Relaxed structures: Fm-3m NaCl(110) on I4/mmm Dy2O2Te(103)

3 cells of NaCl(110) on 2 of Dy2O2Te(103), with [1-10] along [010]; the film is strained by +2.2% and −0.7% in the plane and −0.1% along its normal. The learned potential PET-MAD placed the film on the substrate, for up to three pairs of terminations. DFT then relaxed up to 6 Å on each side of the interface, with the rest of the substrate held and the rest of the film rigid, and the same atoms of each slab alone.

The interface (30 Cl, 32 Dy, 30 Na, 32 O and 16 Te atoms), relaxed in r2SCAN+rVV10:
140
Lattice="3.8985 0 0 0 17.0228 0 0 0 56" pbc="T T F"
O 1.951 6.576 7.483
O 0.001 15.087 7.483
Te 3.891 1.752 8.143
Te 1.942 10.263 8.143
Dy 3.896 7.363 8.2
Dy 1.946 15.874 8.2
Dy 1.947 4.472 8.266
Dy 3.897 12.984 8.266
O 3.898 5.288 8.925
O 1.948 13.799 8.925
O 1.949 4.005 10.384
O 0 12.516 10.384
Dy 1.948 1.834 10.947
Dy 3.897 10.346 10.947
Te 1.951 7.575 10.987
Te 0.002 16.087 10.987
Dy 3.897 4.767 11.128
Dy 1.948 13.278 11.128
O 0 2.636 11.737
O 1.949 11.148 11.737
O 1.949 1.295 13.138
O 0 9.806 13.138
Te 1.949 4.881 13.846
Dy 0 7.679 13.809
Te 0 13.392 13.846
Dy 1.949 16.19 13.809
Dy 0 2.084 13.884
Dy 1.949 10.595 13.884
O 1.949 8.467 14.554
O 0 16.979 14.554
O 0 7.128 15.971
O 1.949 15.639 15.971
Dy 0 5 16.641
Dy 1.949 13.511 16.641
Te 1.949 2.203 16.679
Dy 1.949 7.917 16.716
Te 0 10.714 16.679
Dy 0 16.428 16.716
O 1.949 5.789 17.387
O 0 14.3 17.387
O 0 4.449 18.803
O 1.949 12.961 18.803
Dy 0 2.321 19.474
Dy 1.949 5.238 19.549
Te 0 8.036 19.512
Dy 1.949 10.833 19.474
Dy 0 13.749 19.549
Te 1.949 16.547 19.512
O 1.949 3.11 20.22
O 0 11.621 20.22
O 0 1.771 21.636
O 1.949 10.282 21.636
Te 0 5.357 22.344
Dy 1.949 8.154 22.307
Te 1.949 13.868 22.344
Dy 0 16.666 22.307
Dy 1.949 2.559 22.382
Dy 0 11.071 22.382
O 1.949 0.432 23.052
O 0 8.943 23.052
O 0 16.112 24.446
O 1.949 7.592 24.473
Dy 1.948 5.465 25.15
Te 1.948 11.163 25.13
Dy 0 14.005 25.086
Te 3.896 2.714 25.215
Dy 0 8.384 25.221
Dy 1.949 16.884 25.246
O 3.898 6.259 25.89
O 1.949 14.737 25.853
O 0 13.435 27.232
O 1.948 4.948 27.357
Dy 0 11.351 27.792
Te 0.001 16.985 27.893
Dy 1.948 2.819 28.024
Dy 3.898 5.749 28.045
Dy 1.949 14.16 28.029
Te 1.949 8.532 28.069
O 1.949 12.007 28.549
O 3.898 3.635 28.773
Cl 0 13.875 30.445
Na 3.897 9.063 30.587
Cl 1.949 1.709 30.673
Cl 3.897 6.394 30.843
Na 3.897 16.566 30.884
Na 3.898 3.679 31.051
Na 1.95 13.065 32.332
Cl 1.948 9.797 32.478
Na 1.948 6.926 32.764
Cl 1.948 15.885 32.873
Cl 1.948 4.203 33.047
Na 1.948 1.519 33.246
Na 3.897 9.999 34.609
Cl 3.898 12.802 34.551
Cl 3.897 7.173 34.75
Na 3.898 15.578 34.785
Cl 3.897 1.472 34.946
Na 3.897 4.38 34.895
Na 1.948 1.475 36.765
Cl 1.948 4.312 36.765
Na 1.948 7.149 36.765
Cl 1.948 9.986 36.765
Na 1.948 12.823 36.765
Cl 1.948 15.661 36.765
Cl 3.897 1.475 38.726
Na 3.897 4.312 38.726
Cl 3.897 7.149 38.726
Na 3.897 9.986 38.726
Cl 3.897 12.823 38.726
Na 3.897 15.661 38.726
Na 1.948 1.475 40.688
Cl 1.948 4.312 40.688
Na 1.948 7.149 40.688
Cl 1.948 9.986 40.688
Na 1.948 12.823 40.688
Cl 1.948 15.661 40.688
Cl 3.897 1.475 42.649
Na 3.897 4.312 42.649
Cl 3.897 7.149 42.649
Na 3.897 9.986 42.649
Cl 3.897 12.823 42.649
Na 3.897 15.661 42.649
Na 1.945 1.476 44.581
Cl 1.949 4.312 44.627
Na 1.945 7.15 44.581
Cl 1.949 9.986 44.627
Na 1.945 12.824 44.581
Cl 1.949 15.66 44.627
Cl 3.896 1.474 46.556
Na 0.005 4.315 46.644
Cl 3.896 7.149 46.556
Na 0.005 9.989 46.644
Cl 3.896 12.823 46.556
Na 0.005 15.664 46.644
Na 1.944 1.479 48.366
Na 1.944 7.153 48.366
Na 1.944 12.827 48.366
Cl 1.953 4.311 48.554
Cl 1.953 9.985 48.554
Cl 1.953 15.659 48.554

The strained slab of Fm-3m NaCl(110) alone (30 Cl and 30 Na atoms), relaxed in r2SCAN+rVV10:
60
Lattice="3.8985 0 0 0 17.0228 0 0 0 30.72" pbc="T T F"
Cl 0.006 1.481 6.513
Cl 3.896 7.159 6.51
Cl 3.895 12.833 6.512
Na 3.895 4.322 6.696
Na 3.89 10 6.695
Na 3.897 15.672 6.694
Na 1.954 1.474 8.421
Na 1.949 7.161 8.416
Na 1.946 12.834 8.419
Cl 1.946 4.322 8.512
Cl 1.94 9.998 8.512
Cl 1.95 15.667 8.511
Cl 3.898 7.159 10.447
Cl 3.894 12.835 10.448
Cl 0.002 1.478 10.451
Na 3.894 4.317 10.489
Na 3.893 9.996 10.491
Na 0.003 15.659 10.49
Na 1.947 1.481 12.421
Cl 1.947 4.318 12.421
Na 1.947 7.155 12.421
Cl 1.947 9.993 12.421
Na 1.947 12.83 12.421
Cl 1.947 15.667 12.421
Cl 3.897 1.481 14.382
Na 3.897 4.318 14.382
Cl 3.897 7.155 14.382
Na 3.897 9.993 14.382
Cl 3.897 12.83 14.382
Na 3.897 15.667 14.382
Na 1.947 1.481 16.344
Cl 1.947 4.318 16.344
Na 1.947 7.155 16.344
Cl 1.947 9.993 16.344
Na 1.947 12.83 16.344
Cl 1.947 15.667 16.344
Cl 3.897 1.481 18.305
Na 3.897 4.318 18.305
Cl 3.897 7.155 18.305
Na 3.897 9.993 18.305
Cl 3.897 12.83 18.305
Na 3.897 15.667 18.305
Na 1.944 1.482 20.237
Na 1.944 7.156 20.237
Na 1.944 12.83 20.237
Cl 1.948 4.318 20.283
Cl 1.948 9.992 20.283
Cl 1.948 15.667 20.283
Cl 3.896 1.481 22.212
Cl 3.896 7.155 22.212
Cl 3.896 12.829 22.212
Na 0.004 4.321 22.3
Na 0.004 9.996 22.3
Na 0.004 15.67 22.3
Na 1.943 1.485 24.022
Na 1.943 7.159 24.022
Na 1.943 12.834 24.022
Cl 1.952 4.317 24.21
Cl 1.952 9.991 24.21
Cl 1.952 15.666 24.21
